Relaxed structures from a DFT study of these cases:
- the reaction Hf(CH3)2* + F* + CH4(g) → Hf(CH3)3* + HF(g) at a top Hf atom (originally bonded to 6 F) on amorphous HfOF2
- the reaction Hf(CH3)3* + F* → Hf vacancy + HfF(CH3)3(g) at a top Hf atom (originally bonded to 6 F) on amorphous HfOF2
- the reaction Hf* + 4 F* → Hf vacancy + HfF4(g) at a top Hf atom (originally bonded to 6 F) on amorphous HfOF2
- the reaction Hf* + 4 F* + 3 CH4(g) → Hf vacancy + HfF(CH3)3(g) + 3 HF(g) at a top Hf atom (originally bonded to 6 F) on amorphous HfOF2
- the reaction Hf(CH3)2* + F* + Al(CH3)3(g) → Hf(CH3)3* + AlF(CH3)2(g) at a top Hf atom (originally bonded to 6 F) on amorphous HfOF2
- the reaction Hf* + 4 F* + 3 Al(CH3)3(g) → Hf vacancy + HfF(CH3)3(g) + 3 AlF(CH3)2(g) at a top Hf atom (originally bonded to 6 F) on amorphous HfOF2
- a top Hf atom (originally bonded to 6 F) carrying 2 CH3 (the surface has 2 F fewer) on amorphous HfOF2
- a top Hf atom (originally bonded to 6 F) carrying 3 CH3 (the surface has 3 F fewer) on amorphous HfOF2

They can include metastable forms and reference structures, such as a clean host or a free molecule. Learned potentials proposed many of the starting structures, and made any amorphous part.

A slab (C3F49H9Hf26O26), relaxed in r2SCAN+rVV10 with the first 36 atoms held:
113
Lattice="11.8 0 0 0 11.8 0 0 0 32.5" pbc="T T F"
F 8.302 3.018 6
F 3.425 2.494 6.614
F 1.346 1.052 7.099
F 0.21 4.776 7.08
F 6.943 0.965 7.198
F 10.165 1.207 7.404
F 5.303 10.45 7.397
O 11.278 10.572 7.471
O 2.032 9.123 7.688
Hf 8.49 2.426 7.787
F 11.496 7.227 7.981
Hf 2.991 1.745 8.289
F 5.58 5.36 8.307
F 3.144 11.524 8.331
F 10.253 3.521 8.374
Hf 11.736 0.439 8.486
Hf 0.27 9.194 8.462
Hf 3.799 9.376 8.499
O 4.122 7.472 8.623
O 7.626 3.801 8.783
Hf 11.379 5.32 8.775
F 4.939 1.356 8.904
F 7.758 10.149 8.856
Hf 6.371 11.631 8.862
F 3.465 3.66 9.016
F 1.748 5.72 8.99
F 9.46 5.774 9.131
O 8.056 1.02 9.328
O 1.35 1.747 9.431
Hf 3.831 5.732 9.371
F 10.28 8.85 9.618
Hf 7.201 5.455 9.745
O 7.505 7.398 9.68
O 0.691 10.729 9.743
O 5.174 10.18 9.813
O 10.751 1.074 10.111
F 0.111 4.137 10.297
F 2.741 9.267 10.286
F 11.543 6.677 10.528
Hf 8.418 8.897 10.513
O 5.411 5.468 10.746
F 6.312 0.162 10.895
F 9.151 10.9 10.976
Hf 8.914 1.138 11.13
F 3.426 11.655 11.083
Hf 0.327 2.264 11.219
F 3.153 6.35 11.176
F 9.829 2.922 11.332
F 7.276 2.522 11.476
F 8.044 5.085 11.546
Hf 1.605 10.588 11.605
O 2.153 2.958 11.701
F 4.804 8.196 11.708
O 7.052 9.567 11.822
Hf 5.107 10.386 11.873
O 0.502 9.025 12.105
F 4.728 2.658 12.157
O 9.244 8.097 12.181
O 0.81 0.509 12.269
Hf 11.223 7.395 12.422
Hf 4.909 6.292 12.574
F 10.218 0.802 12.821
F 7.8 0.68 12.85
O 3.206 10.083 12.894
O 10.12 5.567 12.975
F 5.286 0.329 13.084
O 11.683 2.961 13.104
O 6.788 6.856 13.124
Hf 6.398 2.136 13.346
Hf 3.063 3.079 13.339
O 0.748 6.073 13.307
F 6.163 4.486 13.388
O 3.55 5.014 13.41
Hf 8.251 5.402 13.587
Hf 7.545 8.753 13.672
F 8.142 3.304 13.754
O 5.642 9.532 13.854
F 8.814 10.311 14.022
Hf 11.724 1.066 14.195
O 4.052 7.289 14.171
Hf 11.395 4.567 14.277
F 1.989 1.617 14.369
F 11.024 8.087 14.367
F 4.718 2.503 14.55
Hf 3.752 9.241 14.571
F 1.719 4.084 14.68
Hf 2.331 6.249 14.708
F 8.563 7.087 14.711
O 0.564 11.055 14.782
O 1.891 8.284 15.031
H 6.743 0.136 15.065
H 8.144 1.344 15.235
F 9.519 4.716 15.198
F 10.065 0.54 15.309
C 7.071 1.157 15.306
F 11.443 2.717 15.486
Hf 0.276 9.368 15.632
F 7.509 9.197 15.708
F 0.371 5.796 15.757
H 6.64 1.481 16.249
F 10.102 9.518 16.218
F 3.731 10.305 16.154
Hf 8.601 11.002 16.236
F 3.04 5.746 16.396
H 5.982 10.827 17.264
F 0.797 9.473 17.44
C 6.973 10.973 17.705
H 10.873 11.685 17.781
C 9.793 11.651 17.96
H 9.468 0.878 18.181
H 7.17 10.097 18.339
H 6.927 0.039 18.37
H 9.622 11.061 18.864

A slab (C3F49H9Hf26O26), relaxed in r2SCAN+rVV10 with the first 36 atoms held:
113
Lattice="11.8 0 0 0 11.8 0 0 0 32.5" pbc="T T F"
F 8.302 3.018 6
F 3.425 2.494 6.614
F 1.346 1.052 7.099
F 0.21 4.776 7.08
F 6.943 0.965 7.198
F 10.165 1.207 7.404
F 5.303 10.45 7.397
O 11.278 10.572 7.471
O 2.032 9.123 7.688
Hf 8.49 2.426 7.787
F 11.496 7.227 7.981
Hf 2.991 1.745 8.289
F 5.58 5.36 8.307
F 3.144 11.524 8.331
F 10.253 3.521 8.374
Hf 11.736 0.439 8.486
Hf 0.27 9.194 8.462
Hf 3.799 9.376 8.499
O 4.122 7.472 8.623
O 7.626 3.801 8.783
Hf 11.379 5.32 8.775
F 4.939 1.356 8.904
F 7.758 10.149 8.856
Hf 6.371 11.631 8.862
F 3.465 3.66 9.016
F 1.748 5.72 8.99
F 9.46 5.774 9.131
O 8.056 1.02 9.328
O 1.35 1.747 9.431
Hf 3.831 5.732 9.371
F 10.28 8.85 9.618
Hf 7.201 5.455 9.745
O 7.505 7.398 9.68
O 0.691 10.729 9.743
O 5.174 10.18 9.813
O 10.751 1.074 10.111
F 0.12 4.14 10.295
F 2.751 9.284 10.296
Hf 8.426 8.909 10.471
F 11.51 6.708 10.588
O 5.407 5.443 10.728
F 6.289 0.168 10.893
F 9.15 10.898 10.946
Hf 8.906 1.145 11.113
F 3.448 11.667 11.115
Hf 0.33 2.25 11.223
F 3.15 6.328 11.182
F 9.764 2.944 11.274
F 7.236 2.507 11.522
F 8.027 5.075 11.561
Hf 1.633 10.606 11.639
O 2.154 2.926 11.736
F 4.822 8.171 11.676
O 7.047 9.579 11.768
Hf 5.048 10.345 11.889
F 4.761 2.577 12.193
O 9.244 8.203 12.205
O 0.523 9.055 12.177
O 0.822 0.525 12.271
Hf 11.219 7.45 12.481
Hf 4.9 6.248 12.56
F 10.226 0.782 12.713
F 7.822 0.625 12.832
O 3.228 10.05 12.936
O 10.057 5.663 13.022
F 5.322 0.262 13.141
O 11.582 3.013 13.069
O 6.785 6.865 13.068
O 0.705 6.1 13.339
Hf 6.419 2.047 13.364
Hf 3.07 2.995 13.368
F 6.134 4.53 13.391
O 3.559 4.929 13.386
Hf 7.519 8.771 13.545
Hf 8.193 5.424 13.617
F 8.08 3.306 13.804
O 5.666 9.483 13.846
O 4.039 7.243 14.108
Hf 11.565 1.165 14.203
Hf 11.346 4.604 14.282
F 1.896 1.592 14.396
F 11.042 8.274 14.463
F 8.423 10.316 14.45
F 4.767 2.447 14.58
F 1.684 4.034 14.61
Hf 2.362 6.136 14.701
F 8.454 7.187 14.735
Hf 3.801 9.146 14.726
O 0.054 11.115 14.728
F 9.733 0.951 15.118
F 7.037 1.225 15.076
O 1.946 8.1 15.059
F 9.462 4.773 15.217
F 11.42 2.814 15.509
Hf 0.552 9.453 15.548
F 2.399 10.428 15.688
F 0.401 5.715 15.782
F 3.12 5.583 16.351
F 4.689 9.174 16.419
Hf 8.32 11.658 16.383
H 8.985 8.904 16.709
H 7.221 9.118 16.655
C 8.163 9.555 17.027
H 5.734 0.12 17.279
F 11.754 9.33 17.325
H 10.856 0.005 17.557
C 6.685 0.497 17.679
C 9.864 0.384 17.831
H 6.595 1.586 17.752
H 9.941 1.477 17.889
H 8.106 9.492 18.118
H 6.797 0.095 18.69
H 9.636 0.006 18.831

A slab (C3F49H9Hf26O26), relaxed in r2SCAN+rVV10 with the first 36 atoms held:
113
Lattice="11.8 0 0 0 11.8 0 0 0 32.5" pbc="T T F"
F 8.302 3.018 6
F 3.425 2.494 6.614
F 1.346 1.052 7.099
F 0.21 4.776 7.08
F 6.943 0.965 7.198
F 10.165 1.207 7.404
F 5.303 10.45 7.397
O 11.278 10.572 7.471
O 2.032 9.123 7.688
Hf 8.49 2.426 7.787
F 11.496 7.227 7.981
Hf 2.991 1.745 8.289
F 5.58 5.36 8.307
F 3.144 11.524 8.331
F 10.253 3.521 8.374
Hf 11.736 0.439 8.486
Hf 0.27 9.194 8.462
Hf 3.799 9.376 8.499
O 4.122 7.472 8.623
O 7.626 3.801 8.783
Hf 11.379 5.32 8.775
F 4.939 1.356 8.904
F 7.758 10.149 8.856
Hf 6.371 11.631 8.862
F 3.465 3.66 9.016
F 1.748 5.72 8.99
F 9.46 5.774 9.131
O 8.056 1.02 9.328
O 1.35 1.747 9.431
Hf 3.831 5.732 9.371
F 10.28 8.85 9.618
Hf 7.201 5.455 9.745
O 7.505 7.398 9.68
O 0.691 10.729 9.743
O 5.174 10.18 9.813
O 10.751 1.074 10.111
F 0.129 4.128 10.292
F 2.739 9.271 10.288
F 11.549 6.672 10.527
Hf 8.412 8.897 10.53
O 5.409 5.467 10.746
F 6.257 0.185 10.891
F 9.165 10.89 10.952
Hf 8.938 1.132 11.108
F 3.425 11.661 11.093
Hf 0.354 2.261 11.227
F 3.147 6.321 11.185
F 9.81 2.929 11.319
F 7.266 2.513 11.543
F 8.03 5.08 11.553
Hf 1.592 10.589 11.605
F 4.79 8.183 11.694
O 2.184 2.933 11.761
O 7.037 9.578 11.832
Hf 5.089 10.365 11.87
O 0.481 9.035 12.119
F 4.802 2.595 12.219
O 9.251 8.09 12.17
O 0.815 0.514 12.279
Hf 11.204 7.396 12.413
Hf 4.911 6.277 12.582
F 7.817 0.591 12.776
F 10.232 0.784 12.785
O 3.173 10.089 12.891
O 10.103 5.561 12.968
O 11.658 2.962 13.094
O 6.779 6.873 13.142
F 5.33 0.272 13.154
O 0.734 6.066 13.302
Hf 6.467 2.028 13.378
Hf 3.123 3.05 13.382
F 6.168 4.528 13.38
O 3.57 4.989 13.435
Hf 8.233 5.41 13.594
Hf 7.482 8.777 13.72
F 8.099 3.283 13.835
O 5.577 9.507 13.833
F 8.73 10.339 13.984
Hf 11.696 1.093 14.2
O 4.01 7.29 14.153
Hf 11.386 4.572 14.267
F 1.995 1.618 14.382
F 10.989 8.058 14.372
F 4.85 2.459 14.606
Hf 3.683 9.231 14.57
F 1.719 4.076 14.66
Hf 2.305 6.248 14.705
F 8.574 7.106 14.706
O 0.509 11.099 14.823
F 7.24 1.102 15.032
O 1.834 8.289 15.025
F 9.932 0.691 15.218
F 9.51 4.734 15.197
F 11.461 2.735 15.492
Hf 0.179 9.386 15.619
F 0.362 5.78 15.758
H 6.886 8.053 15.902
Hf 8.389 11.247 16.029
C 7.136 9.113 16.084
F 10.018 9.712 16.064
F 3.723 10.262 16.175
F 3.026 5.759 16.394
H 6.206 9.556 16.438
H 5.725 11.703 16.845
H 7.795 8.992 16.961
F 0.648 9.407 17.442
C 6.693 11.75 17.355
H 6.826 0.988 17.686
H 10.62 11.617 17.724
C 9.535 11.666 17.858
H 9.285 0.869 18.22
H 6.623 11.134 18.257
H 9.272 10.967 18.659

A slab (C3F49H9Hf26O26), relaxed in r2SCAN+rVV10 with the first 36 atoms held:
113
Lattice="11.8 0 0 0 11.8 0 0 0 32.5" pbc="T T F"
F 8.302 3.018 6
F 3.425 2.494 6.614
F 1.346 1.052 7.099
F 0.21 4.776 7.08
F 6.943 0.965 7.198
F 10.165 1.207 7.404
F 5.303 10.45 7.397
O 11.278 10.572 7.471
O 2.032 9.123 7.688
Hf 8.49 2.426 7.787
F 11.496 7.227 7.981
Hf 2.991 1.745 8.289
F 5.58 5.36 8.307
F 3.144 11.524 8.331
F 10.253 3.521 8.374
Hf 11.736 0.439 8.486
Hf 0.27 9.194 8.462
Hf 3.799 9.376 8.499
O 4.122 7.472 8.623
O 7.626 3.801 8.783
Hf 11.379 5.32 8.775
F 4.939 1.356 8.904
F 7.758 10.149 8.856
Hf 6.371 11.631 8.862
F 3.465 3.66 9.016
F 1.748 5.72 8.99
F 9.46 5.774 9.131
O 8.056 1.02 9.328
O 1.35 1.747 9.431
Hf 3.831 5.732 9.371
F 10.28 8.85 9.618
Hf 7.201 5.455 9.745
O 7.505 7.398 9.68
O 0.691 10.729 9.743
O 5.174 10.18 9.813
O 10.751 1.074 10.111
F 0.119 4.149 10.298
F 2.745 9.286 10.294
Hf 8.424 8.908 10.475
F 11.521 6.712 10.581
O 5.401 5.439 10.735
F 6.324 0.155 10.902
F 9.146 10.901 10.966
Hf 8.896 1.142 11.128
F 3.458 11.681 11.112
Hf 0.324 2.257 11.207
F 3.132 6.352 11.168
F 9.771 2.938 11.261
F 7.223 2.497 11.483
F 8.036 5.059 11.548
Hf 1.641 10.61 11.634
O 2.154 2.939 11.71
F 4.814 8.188 11.658
O 7.051 9.574 11.775
Hf 5.072 10.374 11.903
F 4.766 2.617 12.163
O 9.235 8.156 12.189
O 0.524 9.066 12.187
O 0.832 0.535 12.269
Hf 4.868 6.3 12.534
Hf 11.22 7.45 12.473
F 10.235 0.79 12.72
F 7.831 0.678 12.905
O 3.233 10.076 12.932
O 10.08 5.656 13.023
F 5.361 0.301 13.145
O 11.601 3.024 13.057
O 6.758 6.77 13.069
Hf 3.077 3.017 13.338
O 0.724 6.108 13.332
Hf 6.424 2.127 13.354
O 3.594 4.949 13.381
F 6.212 4.35 13.485
Hf 7.503 8.703 13.547
Hf 8.22 5.364 13.607
F 8.259 3.264 13.667
O 5.653 9.48 13.838
O 4.017 7.276 14.094
Hf 11.615 1.177 14.177
Hf 11.371 4.607 14.274
F 1.914 1.6 14.376
F 4.705 2.395 14.549
F 11.038 8.245 14.453
F 1.711 4.05 14.598
F 8.535 9.905 14.629
Hf 2.367 6.156 14.704
Hf 3.785 9.175 14.727
O 0.026 11.131 14.723
F 8.409 7.089 14.756
F 9.734 1.075 15.112
O 1.935 8.114 15.074
F 7.049 1.582 15.186
F 9.49 4.725 15.219
F 11.482 2.819 15.504
Hf 0.514 9.458 15.526
F 2.362 10.448 15.669
F 0.415 5.718 15.782
F 3.134 5.601 16.35
F 4.659 9.19 16.427
Hf 8.497 0.976 16.777
H 6.648 10.659 16.8
F 11.695 9.345 17.298
H 8.136 3.643 17.449
C 7.444 11.01 17.465
H 8.143 10.178 17.613
H 6.617 2.775 17.733
H 10.971 11.775 17.676
C 7.707 2.71 17.836
H 10.936 1.724 17.939
C 10.328 0.813 17.972
H 6.98 11.221 18.438
H 7.941 2.67 18.904
H 10.071 0.639 19.025

A slab (C3F49H9Hf26O26), relaxed in r2SCAN+rVV10 with the first 36 atoms held:
113
Lattice="11.8 0 0 0 11.8 0 0 0 32.5" pbc="T T F"
F 8.302 3.018 6
F 3.425 2.494 6.614
F 1.346 1.052 7.099
F 0.21 4.776 7.08
F 6.943 0.965 7.198
F 10.165 1.207 7.404
F 5.303 10.45 7.397
O 11.278 10.572 7.471
O 2.032 9.123 7.688
Hf 8.49 2.426 7.787
F 11.496 7.227 7.981
Hf 2.991 1.745 8.289
F 5.58 5.36 8.307
F 3.144 11.524 8.331
F 10.253 3.521 8.374
Hf 11.736 0.439 8.486
Hf 0.27 9.194 8.462
Hf 3.799 9.376 8.499
O 4.122 7.472 8.623
O 7.626 3.801 8.783
Hf 11.379 5.32 8.775
F 4.939 1.356 8.904
F 7.758 10.149 8.856
Hf 6.371 11.631 8.862
F 3.465 3.66 9.016
F 1.748 5.72 8.99
F 9.46 5.774 9.131
O 8.056 1.02 9.328
O 1.35 1.747 9.431
Hf 3.831 5.732 9.371
F 10.28 8.85 9.618
Hf 7.201 5.455 9.745
O 7.505 7.398 9.68
O 0.691 10.729 9.743
O 5.174 10.18 9.813
O 10.751 1.074 10.111
F 0.12 4.174 10.291
F 2.808 9.288 10.324
Hf 8.426 8.901 10.447
F 11.401 6.561 10.558
O 5.394 5.47 10.721
F 6.246 0.174 10.895
F 9.178 10.883 10.988
Hf 8.96 1.116 11.117
Hf 0.372 2.321 11.155
F 3.157 6.335 11.196
F 3.422 11.587 11.2
F 9.857 2.886 11.419
F 7.292 2.484 11.459
O 2.213 3.08 11.617
F 8.006 5.129 11.567
Hf 1.528 10.459 11.746
F 4.866 8.175 11.757
O 0.537 8.73 11.834
O 7.032 9.55 11.781
Hf 5.021 10.322 11.843
O 0.906 0.619 12.053
F 4.741 2.439 12.08
O 9.215 8.142 12.169
Hf 11.202 7.254 12.463
Hf 4.89 6.202 12.568
F 7.805 0.58 12.792
F 10.192 0.697 12.989
O 3.268 9.941 12.967
O 11.798 2.869 13.081
F 6.14 4.345 13.114
O 10.061 5.511 13.146
F 5.302 0.186 13.16
O 6.722 6.801 13.182
Hf 6.403 2.044 13.259
Hf 3.087 3.009 13.263
O 0.731 5.976 13.345
O 3.582 4.922 13.439
Hf 7.61 8.601 13.47
O 0.581 10.675 13.645
F 8.057 3.11 13.841
Hf 8.091 5.278 13.836
Hf 0.129 0.912 13.991
O 3.964 7.249 14.096
O 5.741 9.556 14.082
F 2.154 1.419 14.268
Hf 11.351 4.423 14.307
F 11.062 8.31 14.284
F 4.817 2.5 14.484
F 1.765 3.915 14.68
Hf 2.309 6.103 14.73
F 8.613 7.202 14.668
Hf 3.701 9.102 14.722
F 8.221 10.071 14.682
F 6.865 0.938 15
O 1.863 8.106 15.117
F 9.578 4.507 15.293
Hf 0.488 9.588 15.34
F 11.351 2.444 15.361
F 7.063 5.155 15.44
F 2.357 10.431 15.719
Hf 6.251 10.886 15.726
F 11.664 11.638 15.749
F 0.404 5.578 15.782
H 3.85 0.606 15.988
F 3.085 5.693 16.418
C 4.686 0.33 16.637
H 5.026 8.038 16.574
C 4.847 9.12 16.725
H 5.162 1.272 16.933
F 11.29 9.269 16.928
H 8.471 11.353 17.169
H 3.93 9.226 17.317
H 5.63 9.395 17.446
C 7.656 10.643 17.369
H 8.122 9.658 17.46
H 4.247 11.679 17.532
H 7.221 10.911 18.339

A slab (C3F49H9Hf26O26), relaxed in r2SCAN+rVV10 with the first 36 atoms held:
113
Lattice="11.8 0 0 0 11.8 0 0 0 32.5" pbc="T T F"
F 8.302 3.018 6
F 3.425 2.494 6.614
F 1.346 1.052 7.099
F 0.21 4.776 7.08
F 6.943 0.965 7.198
F 10.165 1.207 7.404
F 5.303 10.45 7.397
O 11.278 10.572 7.471
O 2.032 9.123 7.688
Hf 8.49 2.426 7.787
F 11.496 7.227 7.981
Hf 2.991 1.745 8.289
F 5.58 5.36 8.307
F 3.144 11.524 8.331
F 10.253 3.521 8.374
Hf 11.736 0.439 8.486
Hf 0.27 9.194 8.462
Hf 3.799 9.376 8.499
O 4.122 7.472 8.623
O 7.626 3.801 8.783
Hf 11.379 5.32 8.775
F 4.939 1.356 8.904
F 7.758 10.149 8.856
Hf 6.371 11.631 8.862
F 3.465 3.66 9.016
F 1.748 5.72 8.99
F 9.46 5.774 9.131
O 8.056 1.02 9.328
O 1.35 1.747 9.431
Hf 3.831 5.732 9.371
F 10.28 8.85 9.618
Hf 7.201 5.455 9.745
O 7.505 7.398 9.68
O 0.691 10.729 9.743
O 5.174 10.18 9.813
O 10.751 1.074 10.111
F 0.12 4.174 10.291
F 2.808 9.288 10.324
Hf 8.426 8.901 10.447
F 11.401 6.562 10.558
O 5.394 5.469 10.721
F 6.245 0.175 10.896
F 9.178 10.884 10.987
Hf 8.96 1.116 11.117
Hf 0.371 2.322 11.155
F 3.158 6.336 11.196
F 3.422 11.588 11.2
F 9.859 2.886 11.42
F 7.293 2.484 11.46
O 2.213 3.08 11.616
F 8.006 5.129 11.566
Hf 1.528 10.459 11.746
F 4.867 8.175 11.756
O 0.537 8.729 11.835
O 7.032 9.551 11.782
Hf 5.021 10.32 11.842
O 0.906 0.619 12.053
F 4.742 2.436 12.081
O 9.215 8.141 12.169
Hf 11.202 7.254 12.462
Hf 4.892 6.201 12.568
F 7.805 0.579 12.792
F 10.193 0.697 12.989
O 3.268 9.941 12.967
O 0 2.869 13.081
F 6.139 4.346 13.114
O 10.061 5.51 13.147
F 5.303 0.182 13.164
O 6.722 6.8 13.182
Hf 6.403 2.043 13.259
Hf 3.086 3.008 13.262
O 0.731 5.976 13.345
O 3.582 4.921 13.437
Hf 7.609 8.602 13.472
O 0.582 10.675 13.646
F 8.057 3.112 13.84
Hf 8.09 5.279 13.836
Hf 0.129 0.912 13.991
O 3.963 7.248 14.094
O 5.741 9.552 14.085
F 2.154 1.418 14.268
Hf 11.35 4.423 14.307
F 11.062 8.31 14.284
F 4.818 2.5 14.483
F 1.766 3.915 14.68
Hf 2.309 6.101 14.728
F 8.614 7.204 14.667
Hf 3.699 9.101 14.719
F 8.22 10.072 14.684
F 6.866 0.941 14.999
O 1.863 8.105 15.117
F 9.577 4.508 15.294
Hf 0.488 9.587 15.34
F 11.347 2.445 15.36
F 7.062 5.159 15.44
F 2.357 10.431 15.717
Hf 6.247 10.889 15.726
F 11.663 11.638 15.749
F 0.404 5.577 15.781
H 3.851 0.609 15.991
F 3.088 5.694 16.417
C 4.688 0.336 16.639
H 4.973 8.039 16.57
C 4.844 9.129 16.725
H 5.165 1.279 16.931
F 11.294 9.269 16.931
H 8.465 11.371 17.158
H 3.955 9.273 17.348
H 5.67 9.364 17.412
C 7.657 10.656 17.367
H 8.133 9.674 17.458
H 4.252 11.688 17.537
H 7.226 10.923 18.337

A slab (C3F49H9Hf26O26), relaxed in r2SCAN+rVV10 with the first 36 atoms held:
113
Lattice="11.8 0 0 0 11.8 0 0 0 32.5" pbc="T T F"
F 8.302 3.018 6
F 3.425 2.494 6.614
F 1.346 1.052 7.099
F 0.21 4.776 7.08
F 6.943 0.965 7.198
F 10.165 1.207 7.404
F 5.303 10.45 7.397
O 11.278 10.572 7.471
O 2.032 9.123 7.688
Hf 8.49 2.426 7.787
F 11.496 7.227 7.981
Hf 2.991 1.745 8.289
F 5.58 5.36 8.307
F 3.144 11.524 8.331
F 10.253 3.521 8.374
Hf 11.736 0.439 8.486
Hf 0.27 9.194 8.462
Hf 3.799 9.376 8.499
O 4.122 7.472 8.623
O 7.626 3.801 8.783
Hf 11.379 5.32 8.775
F 4.939 1.356 8.904
F 7.758 10.149 8.856
Hf 6.371 11.631 8.862
F 3.465 3.66 9.016
F 1.748 5.72 8.99
F 9.46 5.774 9.131
O 8.056 1.02 9.328
O 1.35 1.747 9.431
Hf 3.831 5.732 9.371
F 10.28 8.85 9.618
Hf 7.201 5.455 9.745
O 7.505 7.398 9.68
O 0.691 10.729 9.743
O 5.174 10.18 9.813
O 10.751 1.074 10.111
F 0.115 4.185 10.3
F 2.791 9.281 10.307
F 11.426 6.578 10.544
Hf 8.417 8.896 10.497
O 5.416 5.455 10.742
F 6.288 0.158 10.895
F 9.175 10.881 11
Hf 8.954 1.112 11.114
Hf 0.374 2.328 11.145
F 3.164 6.323 11.191
F 3.405 11.596 11.17
F 9.858 2.885 11.423
F 7.301 2.517 11.503
F 8.053 5.066 11.543
O 2.22 3.091 11.612
F 4.861 8.154 11.735
Hf 1.551 10.49 11.727
O 0.56 8.744 11.819
O 7.04 9.502 11.827
Hf 5.041 10.331 11.87
O 0.922 0.641 12.055
F 4.783 2.568 12.096
O 9.238 8.104 12.203
Hf 11.227 7.311 12.434
Hf 4.914 6.242 12.577
F 7.811 0.605 12.784
O 3.238 9.949 12.933
F 10.203 0.736 12.991
O 10.122 5.401 12.972
F 5.227 0.287 13.077
O 0.023 2.888 13.078
O 6.781 6.757 13.195
Hf 6.399 2.024 13.294
Hf 3.1 3.042 13.255
F 6.194 4.39 13.288
O 3.592 4.96 13.439
O 0.721 6.008 13.374
Hf 8.259 5.27 13.604
Hf 7.611 8.623 13.614
O 0.557 10.695 13.625
F 8.057 3.141 13.919
O 5.657 9.658 13.921
Hf 0.142 0.926 13.984
O 3.999 7.28 14.113
F 2.159 1.457 14.266
Hf 11.392 4.426 14.298
F 11.085 8.329 14.281
F 8.284 10.375 14.369
F 4.808 2.509 14.51
F 8.741 6.992 14.592
F 1.766 3.949 14.669
Hf 2.325 6.153 14.73
Hf 3.752 9.163 14.702
F 6.833 0.87 14.967
O 1.89 8.142 15.119
F 9.507 4.602 15.211
Hf 0.523 9.622 15.326
F 11.322 2.509 15.355
F 7.118 8.598 15.607
F 2.39 10.497 15.658
F 0.397 5.576 15.796
Hf 6.448 10.732 15.795
F 11.731 11.687 15.757
H 4.135 0.546 16.081
F 3.102 5.685 16.404
H 4.863 8.072 16.626
C 4.815 9.171 16.748
C 4.937 0.24 16.766
F 11.312 9.301 16.904
H 5.452 1.168 17.043
H 3.898 9.425 17.29
H 8.487 11.709 17.259
H 8.651 9.956 17.4
C 7.926 10.773 17.399
H 5.61 9.353 17.486
H 4.447 11.649 17.66
H 7.47 10.834 18.393
